PdCrSe4 (P2/m)

PdCrSe4 was built from PdCrTe4 (P2/m; itself a constructed crystal) by replacing Te by Se.

r2SCAN+rVV10: meta-GGA DFT (VASP), gave the structure
HSE06: hybrid DFT (VASP), at the r2SCAN+rVV10 geometry
rev-vdW-DF2: plane-wave DFT (VASP), relaxed for itself

Computing times, on virtual CPUs of a shared Intel Xeon server
Method | k-points | One run
r2SCAN+rVV10 (VASP) | 7×10×6 | not given
rev-vdW-DF2 (VASP) | 7×10×6 | not given
r2SCAN (VASP) | 7×10×6 | not given
HLE17 (VASP) | 7×10×6 | not given
HSE06 (VASP) | 6×8×6 | not given
PBEsol+DMFT (w2dynamics) | 10×6×6 | 10 min on 8 CPUs
One run is the wall time to compute the 6-atom cell from scratch, at fixed geometry with those k-points, plus any analysis of its bands, orbitals and charges, which differs between methods. HSE06 (VASP) takes its exact exchange from every second k-point along each axis. DMFT's k-points and times are for primitive cells, which can have fewer atoms, and one run covers its bands and all the iterations of its loop.

r2SCAN+rVV10 tends to overstate a metal's moments. HSE06 tends to make a metal's bands too wide and its moments too large, so a GGA is often nearer to measurement. The density of states is a broadened average over interpolated bands, and can be 20% or more from the value at the Fermi level itself. The spins were started parallel, and another order may lie lower.

The crystal is monoclinic (P2/m). Its primitive cell in JSON:
{"lattice_angstrom": [[5.2662, 0.0, 0.0397], [0.0, 3.6894, 0.0], [-0.0421, 0.0, 6.2767]], "species": ["Cr", "Pd", "Se", "Se", "Se", "Se"], "fractional": [[0.0, 0.5, 0.5], [0.0, 0.0, 0.0], [0.2623, 0.0, 0.6591], [0.7377, 0.0, 0.3409], [0.2532, 0.5, 0.165], [0.7468, 0.5, 0.835]]}

Method | Formation energy (eV/atom) | Spin moment per atom (μB) | Volume per atom (Å³) | Density of states at E_F (states/eV per atom)
r2SCAN+rVV10 | −0.478 | 0.44 | 20.33 | 0.39
HSE06 | n/a | 0.45 | n/a | 0.28
rev-vdW-DF2 | −0.346 | 0.41 | 20.11 | 0.46

It has no band gap in r2SCAN+rVV10, and the states at the Fermi level are mainly Se p. It has none in HSE06 either. Dynamical mean-field theory (PBEsol+DMFT in w2dynamics; U = 4.5 eV and J = 0.7 eV on Cr d; U = 5.1 eV and J = 0.7 eV on Pd d; a static U of 3 eV on Se p) describes the paramagnet at 600 K. Such results depend on U and J, and some true Mott insulators stay metals. The paramagnet is a bad metal, in which d electrons of Cr scatter too strongly to form quasiparticles, so it has no mass enhancement. It has unscreened d moments of up to 3.0 μB.